Relaxed structures from a DFT study of an N dangling bond (backed by two Si) near the interface of Si3N4 on Si(001)

They can include metastable forms and reference structures, such as a clean host or a free molecule. Learned potentials proposed many of the starting structures, and made any amorphous part.

A periodic cell (H17N72Si163, net moment 1 μB), relaxed in HSE06:
252
Lattice="11.5491 0 0 0 11.5491 0 0.5542 0.4135 28.1478" pbc="T T T"
Si 6.571 8.961 0.021
N 11.375 4.958 0.122
N 6.572 10.653 0.12
H 11.51 5.96 0.19
N 4.01 3.945 0.484
N 4.173 0.238 0.575
Si 9.756 0.404 0.811
Si 9.723 8.462 0.944
Si 9.894 4.462 0.98
Si 2.467 3.452 1.147
Si 5.635 3.817 1.173
Si 2.569 11.521 1.231
Si 2.827 7.727 1.338
Si 5.664 11.43 1.402
Si 5.223 7.847 1.546
Si 9.973 2.318 2.237
Si 2.115 5.665 2.338
Si 9.741 6.362 2.343
Si 5.861 5.817 2.52
Si 9.645 10.172 2.496
Si 6.031 1.93 2.55
Si 2.18 9.641 2.58
Si 2.275 1.799 2.711
Si 5.723 9.692 2.926
Si 8.047 2.15 3.734
Si 0.166 6.036 3.68
Si 0.212 2.136 3.799
Si 7.862 6.04 3.763
Si 0.113 9.874 3.77
Si 3.95 5.785 3.891
Si 4.173 1.948 4.035
Si 7.828 9.84 3.954
Si 3.851 9.746 4.222
Si 0.181 4.104 5.109
Si 7.932 4.075 5.117
Si 0.157 7.913 5.132
Si 0.168 0.214 5.201
Si 7.897 0.261 5.23
Si 7.851 7.879 5.24
Si 4.047 3.934 5.297
Si 3.944 7.707 5.32
Si 4.015 0.138 5.484
Si 9.829 4.057 6.518
Si 9.812 0.175 6.605
Si 2.064 4.03 6.561
Si 6.02 4.031 6.557
Si 2.014 7.843 6.609
Si 5.928 7.833 6.598
Si 9.807 7.854 6.552
Si 2.02 0.206 6.685
Si 6.016 0.184 6.685
Si 9.812 2.149 7.918
Si 9.812 5.947 7.938
Si 5.978 2.147 7.979
Si 2.038 2.155 7.986
Si 2.053 5.931 7.958
Si 5.966 5.928 7.96
Si 2.066 9.768 7.968
Si 5.971 9.752 7.972
Si 9.804 9.765 7.952
Si 4.008 2.154 9.293
Si 7.908 2.151 9.317
Si 11.685 2.151 9.35
Si 7.886 5.948 9.313
Si 11.711 5.933 9.338
Si 4.007 5.955 9.285
Si 7.882 9.737 9.341
Si 11.716 9.746 9.35
Si 4.017 9.769 9.302
Si 4.015 0.183 10.591
Si 7.889 0.183 10.602
Si 11.714 0.176 10.625
Si 3.997 4.07 10.681
Si 7.879 4.066 10.716
Si 11.714 4.062 10.743
Si 4.013 7.844 10.699
Si 7.869 7.818 10.741
Si 11.726 7.819 10.746
Si 5.947 0.221 11.921
Si 2.102 0.204 11.955
Si 5.913 4.086 12.044
Si 9.796 11.673 11.967
Si 2.11 4.08 12.097
Si 9.796 4.074 12.092
Si 2.118 7.83 12.122
Si 5.916 7.828 12.103
Si 9.795 7.785 12.108
Si 5.88 2.125 13.312
Si 9.805 2.061 13.267
Si 2.072 9.856 13.329
Si 5.975 9.871 13.278
Si 2.145 2.102 13.351
Si 9.793 9.761 13.355
Si 2.139 5.93 13.602
Si 5.88 5.912 13.563
Si 9.801 5.92 13.595
Si 7.853 2.023 14.529
Si 11.727 2.026 14.593
Si 4.045 10.022 14.572
Si 7.861 9.741 14.681
Si 11.706 9.781 14.713
Si 4.024 2.191 14.79
Si 7.811 5.847 14.924
Si 11.762 5.927 14.988
Si 4.024 5.921 15.117
Si 7.851 11.725 15.925
Si 4.118 8.22 15.973
Si 11.644 11.728 16.018
Si 4.014 0.28 16.128
Si 7.867 3.74 16.081
Si 11.72 3.791 16.099
Si 7.773 7.871 16.15
Si 11.841 7.983 16.245
Si 3.996 3.802 16.573
H 9.62 9.809 17.122
Si 9.688 0.681 17.281
Si 9.799 3.152 17.285
Si 9.746 8.319 17.306
Si 2.357 8.684 17.397
Si 6.031 11.705 17.39
Si 1.992 11.79 17.4
Si 5.904 8.533 17.464
Si 6.173 3.214 17.651
Si 1.81 3.308 17.736
N 6.082 10.135 18.172
N 2.111 10.249 18.255
N 1.63 1.642 18.478
N 6.28 1.554 18.459
N 2.77 7.436 18.546
N 5.647 7.38 18.736
H 6.375 6.676 18.807
N 9.81 3.993 18.872
N 6.653 4.334 18.946
N 1.342 4.523 18.943
H 11.588 7.195 18.888
H 6.813 10.096 18.89
N 4.021 5.1 19.434
Si 4.175 6.834 19.41
N 11.142 9.886 19.434
Si 9.941 11.151 19.395
Si 1.358 7.337 19.538
Si 9.833 8.714 19.616
Si 8.232 4.067 19.672
Si 11.336 4.244 19.759
Si 1.253 10.152 19.79
Si 0.792 1.367 20.046
N 8.765 10.075 20.118
N 10.683 0.867 20.214
Si 6.42 1.699 20.22
Si 5.374 4.306 20.192
Si 2.476 4.898 20.265
H 10.064 1.644 20.415
N 1.64 8.734 20.547
N 7.83 2.627 20.616
N 5.11 2.711 20.705
N 0.512 2.924 20.657
N 1.748 6.336 20.815
N 1.604 11.537 20.803
H 4.009 10.255 20.883
N 9.307 7.763 20.986
H 6.138 8.673 21.047
N 8.401 5.052 21.083
N 4.158 7.171 21.182
N 10.956 5.063 21.267
N 5.998 0.573 21.505
Si 2.583 7.725 21.528
H 6.528 5.79 21.607
Si 8.363 9.22 21.596
N 5.784 5.108 21.665
Si 9.604 6.152 21.686
N 6.638 9.238 21.729
N 3.097 4.379 21.812
N 4.001 10.408 21.891
Si 11.256 3.487 22.043
Si 8.312 3.594 21.994
Si 4.892 1.8 22.16
Si 4.288 5.705 22.214
Si 2.662 11.481 22.23
Si 5.713 10.585 22.293
N 3.178 1.582 22.362
N 9.792 2.775 22.377
H 11.606 8.735 22.471
Si 2.509 3.112 22.835
H 11.039 11.57 22.808
N 11.316 7.952 23.043
N 2.418 8.081 23.114
N 0.827 3.048 23.217
N 8.984 9.544 23.22
N 9.287 6.42 23.418
N 8.007 3.811 23.702
N 8.231 0.95 23.849
N 5.448 2.034 23.817
Si 9.826 8.086 23.82
N 2.097 10.846 23.801
N 10.898 11.532 23.814
Si 9.116 2.417 23.902
N 4.223 5.949 23.921
Si 1.115 7.426 23.934
N 6.065 10.826 24.001
N 1.372 5.787 24.108
Si 9.234 11.086 24.17
H 4.431 7.935 24.265
Si 2.669 9.257 24.309
Si 6.601 0.884 24.444
N 3.085 3.524 24.376
H 0.613 5.274 24.543
Si 8.396 5.325 24.484
N 4.3 8.843 24.699
Si 11.99 2.747 24.841
Si 2.838 5.196 24.757
Si 0.803 11.545 24.776
N 7.043 6.296 24.889
Si 5.495 5.644 25.027
N 10.285 2.519 25.073
Si 4.472 2.792 25.068
N 1.406 8.443 25.315
Si 5.569 9.781 25.29
N 1.302 1.487 25.533
N 10.103 8.408 25.541
N 5.222 4.145 25.789
N 8.805 10.843 25.835
N 11.946 4.084 25.905
N 9.111 4.878 26.019
N 6.597 1.011 26.184
Si 11.664 9.043 26.247
N 11.899 10.718 26.152
N 3.939 1.726 26.312
Si 10.303 3.722 26.263
N 6.987 8.849 26.277
Si 8.824 9.239 26.336
Si 6.783 7.08 26.445
N 2.812 5.33 26.5
N 4.776 10.586 26.535
N 5.207 6.514 26.582
Si 2.322 1.706 26.935
Si 8.028 0.407 27.03
Si 5.065 0.643 27.002
H 4.036 10.062 26.978
Si 4.445 5.057 27.08
Si 1.418 4.552 27.165
H 10.261 3.257 27.66
Si 8.481 5.036 27.666
N 7.846 6.621 27.66
Si 12.031 11.054 27.832
N 9.139 1.265 27.874
N 2.059 3.162 27.941
H 8.495 7.33 27.979
N 8.857 9.028 28.047
N 11.619 9.23 28.016
N 2.065 11.87 27.988
N 7.27 3.987 28.08
H 2.997 8.332 28.06

A periodic cell (H35N144Si326, charge +1), relaxed in HSE06:
505
Lattice="11.5491 11.5491 0 -11.5491 11.5491 0 0.5542 0.4135 28.1478" pbc="T T T"
Si -4.989 8.962 0.021
N 6.87 15.084 0.036
N -0.138 5 0.115
Si 6.561 8.893 0.052
N 6.585 10.577 0.146
N -4.983 10.652 0.113
N -0.108 16.532 0.132
H 0.07 5.984 0.23
H 0.058 17.53 0.191
N 3.983 4.002 0.492
N 4.055 15.492 0.475
N 4.175 11.747 0.575
N -7.391 11.783 0.569
H -4.496 17.987 0.561
Si -1.817 11.981 0.791
Si 9.703 11.984 0.806
Si -1.627 4.543 0.985
Si -1.834 8.468 0.96
Si -1.862 19.96 0.952
Si -1.514 16.066 1.102
Si 2.436 3.471 1.16
Si -8.997 11.52 1.236
Si 2.565 11.508 1.242
Si 2.509 15.006 1.159
Si 5.656 15.36 1.222
Si -5.985 15.589 1.249
Si 2.826 19.279 1.349
Si 2.783 7.724 1.373
Si -5.89 11.446 1.387
Si 5.666 11.403 1.412
Si -6.329 7.859 1.553
Si 5.167 7.874 1.608
Si -1.579 2.356 2.22
Si -1.536 13.862 2.241
Si 2.088 5.667 2.376
Si -1.786 6.387 2.374
Si -5.473 13.558 2.425
Si 2.139 17.213 2.354
Si -1.765 17.94 2.413
Si -5.657 5.826 2.512
Si -1.912 10.2 2.486
Si 9.613 10.17 2.463
Si -9.378 9.644 2.585
Si 2.159 9.648 2.604
Si 6.008 13.466 2.575
Si 5.817 5.898 2.69
Si 2.299 13.346 2.713
Si -9.275 13.355 2.707
Si -5.822 9.718 2.925
Si 5.717 9.709 2.965
Si 0.159 6.066 3.724
Si -3.497 13.732 3.704
Si 8.044 13.713 3.731
Si 0.208 17.607 3.728
Si 0.206 2.152 3.792
Si -3.674 6.059 3.778
Si 0.095 9.891 3.783
Si 0.243 13.695 3.81
Si -3.663 17.612 3.825
Si 0.093 21.432 3.755
Si 3.978 17.336 3.893
Si 3.877 5.822 3.977
Si -3.719 9.858 3.955
Si 7.832 9.854 3.969
Si -7.338 13.542 3.971
Si 4.17 13.486 4.066
Si -7.696 9.76 4.218
Si 3.834 9.759 4.245
Si -3.618 4.085 5.121
Si 0.177 4.111 5.12
Si -3.611 15.625 5.133
Si 0.195 15.659 5.127
Si 0.163 0.226 5.188
Si -3.695 7.897 5.246
Si 0.159 7.938 5.159
Si -3.653 11.835 5.214
Si 0.173 11.776 5.212
Si 7.902 11.828 5.237
Si 0.174 19.491 5.151
Si 7.862 7.908 5.275
Si -7.5 15.481 5.31
Si 4.058 15.489 5.304
Si 3.961 19.27 5.316
Si 3.929 7.746 5.374
Si -7.511 11.729 5.441
Si 4.011 11.691 5.516
Si -1.723 4.064 6.526
Si -1.711 15.612 6.529
Si 2.061 4.032 6.569
Si -5.615 7.85 6.604
Si -1.746 7.871 6.565
Si 1.999 7.871 6.648
Si 5.931 7.851 6.622
Si -1.742 11.746 6.601
Si 9.817 11.736 6.608
Si -5.528 15.588 6.568
Si 2.077 15.591 6.573
Si 6.026 15.589 6.567
Si -1.727 19.421 6.572
Si 2.034 19.413 6.613
Si 6.021 11.742 6.698
Si -9.511 11.779 6.651
Si -5.531 11.753 6.675
Si 2.018 11.764 6.706
Si -1.737 2.157 7.925
Si -1.737 5.956 7.943
Si -1.736 13.707 7.928
Si -1.732 17.505 7.946
Si 2.037 2.156 7.987
Si -5.578 5.941 7.963
Si 2.055 5.938 7.966
Si 5.971 5.938 7.97
Si -9.464 9.796 7.957
Si -5.576 9.772 7.97
Si -1.748 9.784 7.956
Si 2.061 9.788 8.001
Si 5.977 9.768 7.992
Si 9.814 9.782 7.964
Si -5.571 13.704 7.984
Si 2.042 13.716 7.999
Si 5.98 13.706 7.988
Si 2.062 17.497 7.961
Si 0.162 5.938 9.342
Si -3.661 5.956 9.317
Si 4.009 5.963 9.292
Si -7.525 9.787 9.303
Si -3.668 9.753 9.341
Si 4.02 9.783 9.318
Si -7.542 13.71 9.295
Si -3.641 13.709 9.323
Si 4.012 13.712 9.303
Si 7.91 13.708 9.324
Si -3.658 17.504 9.319
Si 0.17 17.491 9.34
Si 4.014 17.516 9.289
Si 0.185 21.313 9.345
Si 0.138 2.156 9.352
Si 7.891 9.748 9.351
Si 0.158 9.762 9.365
Si 0.138 13.71 9.357
Si -7.531 11.742 10.597
Si -3.66 11.742 10.608
Si 0.164 11.738 10.638
Si 4.018 11.743 10.603
Si 7.892 11.742 10.611
Si 11.719 11.733 10.631
Si -3.669 4.074 10.72
Si 0.166 4.066 10.745
Si 3.998 4.075 10.683
Si -3.678 7.829 10.74
Si 0.176 7.826 10.749
Si 7.875 7.826 10.746
Si 4.016 7.852 10.705
Si -3.669 15.623 10.721
Si 0.168 15.621 10.746
Si 4.001 15.629 10.684
Si 0.186 19.381 10.742
Si 4.018 19.407 10.698
Si -5.6 11.779 11.925
Si 5.951 11.778 11.927
Si -1.754 11.681 11.973
Si 9.8 11.678 11.97
Si -9.443 11.76 11.958
Si 2.104 11.761 11.961
Si -5.636 15.64 12.046
Si 5.915 15.641 12.047
Si -1.752 4.077 12.093
Si 2.11 4.084 12.097
Si -5.63 7.837 12.101
Si -1.755 7.791 12.109
Si 2.118 7.836 12.123
Si 5.92 7.833 12.104
Si -1.751 15.629 12.093
Si 2.112 15.635 12.098
Si -1.746 19.342 12.105
Si 2.123 19.387 12.12
Si -5.57 9.876 13.279
Si 2.074 9.861 13.331
Si 5.979 9.875 13.279
Si -1.743 13.617 13.27
Si 9.808 13.614 13.268
Si -5.666 13.681 13.315
Si 5.884 13.682 13.316
Si 2.076 21.411 13.33
Si 2.147 2.108 13.353
Si -1.754 9.765 13.356
Si 9.797 9.764 13.356
Si 2.147 13.659 13.355
Si -1.749 5.923 13.594
Si 2.138 5.935 13.601
Si 5.882 5.917 13.563
Si -1.745 17.476 13.592
Si 2.141 17.486 13.6
Si 5.883 17.468 13.562
Si -3.695 13.576 14.529
Si 7.855 13.575 14.529
Si 0.18 2.026 14.592
Si -7.501 10.023 14.571
Si 4.048 10.023 14.569
Si 0.179 13.578 14.593
Si -3.685 9.744 14.68
Si 7.864 9.743 14.679
Si 0.158 9.782 14.712
Si 0.161 21.33 14.712
Si -7.524 13.743 14.79
Si 4.026 13.744 14.791
Si -3.737 5.849 14.922
Si -3.735 17.399 14.92
Si 0.211 5.927 14.985
Si 0.213 17.477 14.984
Si 4.024 5.926 15.112
Si 4.025 17.476 15.112
Si -3.699 11.727 15.923
Si 7.849 11.726 15.923
Si -7.433 8.221 15.971
Si 4.115 8.221 15.969
Si 0.095 11.729 16.016
Si 11.646 11.728 16.016
Si 0.17 3.792 16.095
Si -3.777 7.872 16.147
Si 7.771 7.872 16.146
Si -7.535 11.83 16.125
Si 4.014 11.83 16.123
Si -3.683 15.293 16.078
Si 0.172 15.343 16.097
Si 7.864 15.291 16.08
Si 0.286 7.982 16.243
Si 0.29 19.53 16.243
Si -7.554 15.354 16.57
Si 3.997 15.357 16.57
H -1.932 9.81 17.122
H 9.62 9.81 17.118
Si -1.751 3.152 17.279
Si -1.807 8.32 17.303
Si -1.861 12.231 17.278
Si 9.689 12.232 17.275
Si -1.75 14.701 17.279
Si -1.805 19.868 17.298
Si 2.353 8.682 17.39
Si -5.519 11.703 17.386
Si 6.028 11.703 17.385
Si -9.556 11.786 17.395
Si 1.993 11.789 17.393
Si 2.355 20.228 17.394
Si -5.646 8.531 17.46
Si 5.902 8.531 17.459
Si -5.38 14.763 17.643
Si 6.168 14.764 17.647
Si 1.811 3.305 17.727
Si 1.814 14.859 17.728
N -5.465 10.133 18.168
N 6.082 10.133 18.168
N -9.435 10.245 18.253
N 2.111 10.247 18.25
N 1.631 1.639 18.473
N 2.77 7.432 18.539
N -5.267 13.101 18.456
N 6.276 13.1 18.457
N 1.632 13.191 18.472
N 2.772 18.982 18.547
N -5.9 7.378 18.735
N 5.648 7.378 18.735
H -5.169 6.678 18.809
H 6.375 6.673 18.8
N -1.739 3.989 18.87
N 1.338 4.517 18.937
H 0.037 7.193 18.877
H -4.726 10.095 18.878
H 6.825 10.095 18.874
N -1.74 15.539 18.871
N -4.896 15.88 18.941
N 6.653 15.878 18.946
N 1.343 16.072 18.939
H 0.039 18.741 18.885
N 4.02 5.095 19.43
Si 4.175 6.829 19.401
N -0.407 9.883 19.433
Si -1.607 11.149 19.391
Si 9.943 11.151 19.386
N 4.023 16.644 19.435
Si 4.178 18.379 19.406
N -0.406 21.434 19.428
Si 1.357 7.333 19.526
Si 1.359 18.881 19.535
Si -1.717 8.711 19.613
Si -1.714 20.264 19.605
Si -3.317 4.061 19.668
Si -3.319 15.612 19.665
Si -0.215 4.238 19.756
Si 1.253 10.147 19.782
Si -0.212 15.792 19.752
Si 1.254 21.696 19.784
Si 0.793 1.362 20.039
Si 0.795 12.913 20.037
N -2.782 10.073 20.119
N 8.768 10.074 20.115
N -0.863 12.413 20.214
N 10.685 12.412 20.212
Si -5.132 13.244 20.214
Si 6.421 13.241 20.214
Si -6.175 15.847 20.182
Si 5.377 15.848 20.191
Si 2.471 4.891 20.254
Si 2.477 16.444 20.26
H -1.482 13.194 20.398
H 10.065 13.19 20.403
N 1.64 8.729 20.54
N 1.636 20.278 20.549
N -3.726 14.178 20.619
N 7.83 14.169 20.612
N 0.512 2.918 20.654
N -6.443 14.255 20.701
N 5.114 14.253 20.711
N 0.513 14.471 20.651
N 1.741 6.328 20.805
N -9.944 11.532 20.799
N 1.607 11.534 20.797
N 1.747 17.88 20.815
H -7.541 10.239 20.886
H 4.007 10.233 20.882
N -2.244 7.759 20.985
H -5.41 8.674 21.044
H 6.151 8.679 21.024
N -2.235 19.314 20.981
N -3.149 5.044 21.083
N -3.151 16.602 21.077
N 4.153 7.161 21.178
N 4.158 18.716 21.182
N -0.597 5.052 21.269
N -0.595 16.61 21.265
Si 2.576 7.713 21.519
N -5.55 12.12 21.507
N 6.007 12.114 21.51
Si 2.582 19.268 21.526
H -5.02 5.786 21.601
Si -3.186 9.219 21.593
Si 8.367 9.221 21.589
H -5.037 17.347 21.584
Si -1.948 6.146 21.681
N -4.912 9.235 21.731
N 6.641 9.228 21.727
N -5.762 16.648 21.659
N 5.787 16.651 21.664
Si -1.948 17.702 21.667
N 3.089 4.37 21.803
N 3.099 15.924 21.81
N -7.548 10.401 21.892
N 4.003 10.397 21.888
Si -0.301 3.472 22.038
Si -0.291 15.032 22.034
Si -3.239 15.148 21.988
Si 8.311 15.133 21.989
Si 4.282 5.691 22.195
Si -8.89 11.472 22.225
Si 2.663 11.472 22.221
Si -6.66 13.344 22.154
Si 4.901 13.338 22.163
Si 4.29 17.25 22.207
Si -5.836 10.582 22.291
Si 5.714 10.574 22.285
N -1.764 2.754 22.374
N -8.372 13.121 22.359
N 3.185 13.12 22.364
N -1.759 14.324 22.365
H 0.058 20.239 22.432
H 0.044 8.732 22.464
Si 2.501 3.099 22.822
H -0.52 11.57 22.809
H 11.015 11.55 22.823
Si 2.52 14.653 22.826
N -0.245 7.952 23.04
N -0.233 19.487 23.043
N 2.407 8.064 23.107
N 2.418 19.62 23.115
N 0.821 3.031 23.212
N -2.573 9.542 23.225
N 8.977 9.535 23.226
N 0.836 14.592 23.207
N -2.266 6.415 23.414
N -2.289 17.982 23.398
N 8.006 15.346 23.7
N -3.524 15.367 23.714
Si -1.733 8.081 23.82
N -9.453 10.839 23.8
N 2.093 10.833 23.792
N -0.656 11.533 23.817
N 10.89 11.509 23.831
N -6.106 13.582 23.816
N 5.451 13.562 23.828
Si -1.724 19.634 23.809
N 4.223 5.925 23.905
Si 1.099 7.415 23.924
N -3.319 12.496 23.862
N 8.232 12.47 23.892
Si 9.11 13.946 23.899
Si -2.427 13.955 23.884
N 4.225 17.484 23.916
Si 1.116 18.968 23.936
N -5.485 10.824 24.004
N 6.059 10.803 24.005
N 1.355 5.774 24.084
N 1.374 17.328 24.113
H 4.413 7.913 24.241
Si -2.318 11.077 24.178
Si 9.233 11.055 24.201
Si 2.652 9.241 24.299
H 4.43 19.476 24.259
Si 2.668 20.8 24.308
N 3.074 3.512 24.366
Si -4.956 12.432 24.446
N 3.086 15.059 24.377
Si -3.154 5.316 24.474
H 0.598 5.26 24.523
Si 6.595 12.408 24.458
H 0.611 16.812 24.533
Si -3.137 16.888 24.463
Si 2.819 5.184 24.732
N -7.25 8.833 24.697
N 4.283 8.816 24.685
Si 0.438 2.736 24.835
Si 0.804 11.529 24.77
Si 0.476 14.279 24.828
Si 2.844 16.735 24.751
Si 0.804 23.082 24.778
N -4.503 6.285 24.89
Si 5.475 5.603 25.019
N -1.245 14.076 25.041
Si 5.498 17.179 25.019
N -4.502 17.794 24.959
N -1.267 2.504 25.065
Si -7.098 14.323 25.064
Si 4.474 14.328 25.072
N 1.395 8.427 25.31
Si -5.982 9.771 25.285
Si 5.536 9.759 25.274
N 1.403 19.983 25.318
N 1.291 1.479 25.538
N -1.454 8.402 25.544
N 1.309 13.017 25.536
N -1.448 19.917 25.538
N -6.344 15.668 25.806
N 5.237 15.677 25.791
N 0.388 4.076 25.898
N -2.742 10.841 25.851
N 8.802 10.772 25.878
N 0.435 15.599 25.922
N -2.434 4.879 26.009
N -2.337 16.518 25.997
N 0.352 10.706 26.146
Si -1.25 3.709 26.247
Si 0.108 9.032 26.249
N 6.583 12.513 26.204
N -4.964 12.571 26.188
Si -1.205 15.271 26.208
Si 0.107 20.581 26.246
N 0.348 22.254 26.152
N -4.562 8.836 26.278
N 6.975 8.777 26.305
Si -2.729 9.229 26.348
N -7.63 13.259 26.31
N 3.938 13.257 26.316
Si 6.691 7.05 26.45
Si -4.773 7.068 26.441
Si 8.816 9.153 26.364
N 2.787 5.325 26.472
N 5.127 6.517 26.547
N 4.763 10.548 26.538
N -6.773 10.572 26.535
N 2.829 16.869 26.496
N 5.201 18.057 26.566
Si 2.324 13.243 26.946
Si -9.245 13.252 26.944
H -7.503 10.04 26.985
H 4.037 10.012 26.992
Si 8.007 11.889 27.043
Si -3.531 11.957 27.031
Si -6.501 12.18 26.999
Si 5.043 12.156 27.004
Si 4.397 5.052 27.066
Si 4.457 16.601 27.075
Si 1.403 4.558 27.154
Si 1.454 16.09 27.177
H -1.31 3.234 27.63
H -1.429 14.814 27.589
Si -2.96 5.084 27.676
N -3.752 6.584 27.691
Si -2.707 16.607 27.677
Si 0.465 11.055 27.824
N -3.97 17.871 27.838
Si 0.44 22.611 27.829
N 2.059 3.176 27.936
N 9.032 12.842 27.901
N -2.469 12.876 27.888
N 0.054 9.238 28.018
N -9.52 11.876 28.004
N 2.053 11.864 28.001
N 2.089 14.706 27.956
N 0.01 20.778 28.01
H -3.163 7.319 28.068
H 2.985 8.321 28.085
N 8.797 8.804 28.052
N -2.708 9.005 28.056
H 7.751 14.529 28.12
N -4.356 16.43 28.065
H 2.993 19.875 28.069
